Relaxed structures: Pm-3m ZrRu(110) on Pnma YScO3(001)

3 cells of ZrRu(110) on 1 of YScO3(001), with [1-11] along [100]; the film is strained by +1.4% and −1.0% in the plane and −0.2% along its normal. The learned potential PET-MAD placed the film on the substrate, for up to three pairs of terminations. DFT then relaxed up to 6 Å on each side of the interface, with the rest of the substrate held and the rest of the film rigid, and the same atoms of each slab alone.

The interface (42 O, 15 Ru, 14 Sc, 14 Y and 15 Zr atoms), relaxed in r2SCAN+rVV10:
100
Lattice="5.7148 0 0 0 7.8883 0 0 0 43.2" pbc="T T F"
O 2.092 0.181 7.079
O 2.09 3.762 7.076
O 0.326 5.915 7.345
Y 3.076 1.974 7.816
Y 2.609 5.918 7.848
Sc 0.224 3.983 7.86
Sc 0.224 7.848 7.865
O 5.346 1.972 8.112
O 4.062 4.486 8.932
O 4.067 7.343 8.935
O 1.082 4.363 9.623
O 1.086 7.458 9.623
O 2.532 1.971 9.891
Y 5.357 5.912 10.401
Sc 2.9 3.961 10.567
Sc 2.902 7.87 10.568
Y 0.382 1.973 10.678
O 3.196 5.916 11.269
O 4.611 0.572 11.607
O 4.612 3.376 11.607
O 1.756 0.532 12.24
O 1.756 3.413 12.24
O 0.326 5.916 12.563
Y 3.221 1.972 13.163
Sc 0 0 13.265
Sc 0 3.944 13.265
Y 2.494 5.916 13.368
O 5.389 1.972 13.967
O 3.959 4.476 14.29
O 3.959 7.357 14.29
O 1.102 4.476 14.948
O 1.102 7.357 14.948
O 2.531 1.972 15.271
Y 5.351 5.916 15.871
Sc 2.857 0 15.973
Sc 2.857 3.944 15.973
Y 0.364 1.972 16.076
O 3.183 5.916 16.675
O 4.613 0.532 16.999
O 4.613 3.413 16.999
O 1.756 0.532 17.657
O 1.756 3.413 17.657
O 0.326 5.916 17.98
Y 3.221 1.972 18.579
Sc 0 0 18.682
Sc 0 3.944 18.682
Y 2.494 5.916 18.784
O 5.389 1.972 19.384
O 3.959 4.476 19.707
O 3.959 7.357 19.707
O 1.143 7.326 20.31
O 1.07 4.432 20.395
O 2.506 1.988 20.697
Y 5.328 5.951 21.229
Sc 2.862 0.05 21.358
Sc 2.842 3.916 21.405
Y 0.329 2.035 21.524
O 3.156 5.922 21.952
O 4.711 0.429 22.256
O 4.558 3.452 22.478
O 1.744 0.503 23.075
O 1.71 3.496 23.197
O 0.276 5.893 23.385
Y 2.465 5.933 23.975
Sc 5.658 7.837 24.012
Sc 5.557 4.003 24.159
Y 3.069 1.901 24.265
O 5.368 1.947 24.668
O 3.802 7.498 24.747
O 3.669 4.514 25.23
Zr 0.143 1.823 26.721
Zr 3.937 7.134 26.766
Zr 2.144 4.4 26.91
Ru 5.026 4.338 27.017
Ru 1.088 7.042 26.985
Ru 2.958 1.782 27.184
Zr 0.142 5.771 29.142
Zr 2.032 0.484 29.181
Ru 4.914 0.495 29.238
Ru 1.098 3.148 29.236
Zr 4 3.113 29.223
Ru 3.015 5.731 29.21
Zr 0.152 1.808 31.487
Ru 3.01 1.808 31.487
Zr 2.057 4.438 31.487
Ru 4.915 4.438 31.487
Ru 1.105 7.067 31.487
Zr 3.962 7.067 31.487
Zr 2.062 0.498 33.819
Ru 4.915 0.492 33.802
Ru 1.105 3.121 33.802
Zr 3.967 3.127 33.819
Zr 0.157 5.757 33.819
Ru 3.01 5.751 33.802
Ru 3.016 1.808 35.881
Ru 4.921 4.438 35.881
Ru 1.111 7.067 35.881
Zr 0.156 1.816 36.128
Zr 2.061 4.446 36.128
Zr 3.966 7.075 36.128

The strained slab of Pm-3m ZrRu(110) alone (15 Ru and 15 Zr atoms), relaxed in r2SCAN+rVV10:
30
Lattice="5.7148 0 0 0 7.8883 0 0 0 22.4" pbc="T T F"
Zr 0.158 1.79 6.584
Zr 2.063 4.419 6.585
Zr 3.967 7.05 6.585
Ru 3.015 1.788 6.813
Ru 4.924 4.414 6.813
Ru 1.111 7.046 6.813
Zr 2.06 0.474 8.894
Ru 4.917 0.473 8.912
Ru 1.108 3.102 8.913
Zr 3.965 3.104 8.894
Zr 0.155 5.733 8.894
Ru 3.013 5.732 8.912
Zr 0.154 1.788 11.201
Ru 3.012 1.788 11.201
Zr 2.059 4.417 11.201
Ru 4.917 4.417 11.201
Ru 1.107 7.047 11.201
Zr 3.964 7.047 11.201
Zr 2.064 0.477 13.533
Ru 4.917 0.471 13.515
Ru 1.107 3.101 13.515
Zr 3.969 3.107 13.533
Zr 0.159 5.736 13.533
Ru 3.013 5.73 13.515
Ru 3.018 1.788 15.595
Ru 4.923 4.417 15.595
Ru 1.113 7.047 15.595
Zr 0.158 1.796 15.841
Zr 2.063 4.425 15.841
Zr 3.968 7.054 15.841
